Relaxed crystal structures

CsDyBeTe3 (Cmcm), relaxed in r2SCAN+rVV10:
{"group": "Cmcm", "cell": {"a": 4.292, "b": 16.792, "c": 11.544}, "sites": [["Cs", "4c", 0, 0.2611, 0.25], ["Dy", "4a", 0, 0, 0], ["Be", "4c", 0, 0.5404, 0.25], ["Te", "4c", 0, 0.9481, 0.25], ["Te", "8f", 0, 0.3799, 0.5702]]}

BeO (P63mc), relaxed in r2SCAN+rVV10:
{"group": "P6_3mc", "cell": {"a": 2.691, "c": 4.37}, "sites": [["Be", "2b", "1/3", "2/3", 0], ["O", "2b", "1/3", "2/3", 0.3778]]}

ZnBe2Te3 (Cc), relaxed in r2SCAN+rVV10:
{"group": "Cc", "cell": {"a": 7.086, "b": 12.299, "c": 7.078, "beta": 109.18}, "sites": [["Zn", "4a", 0, 0.0857, 0], ["Be", "4a", 0.0004, 0.4168, 0.001], ["Be", "4a", 0.0012, 0.2538, 0.5015], ["Te", "4a", 0.1084, 0.4181, 0.3688], ["Te", "4a", 0.1329, 0.2599, 0.8705], ["Te", "4a", 0.1368, 0.0931, 0.3899]]}

Hg3BeSe4 (P-43m), relaxed in r2SCAN+rVV10:
{"group": "P-43m", "cell": {"a": 5.885}, "sites": [["Hg", "3c", 0, 0.5, 0.5], ["Be", "1a", 0, 0, 0], ["Se", "4e", 0.2217, 0.2217, 0.2217]]}
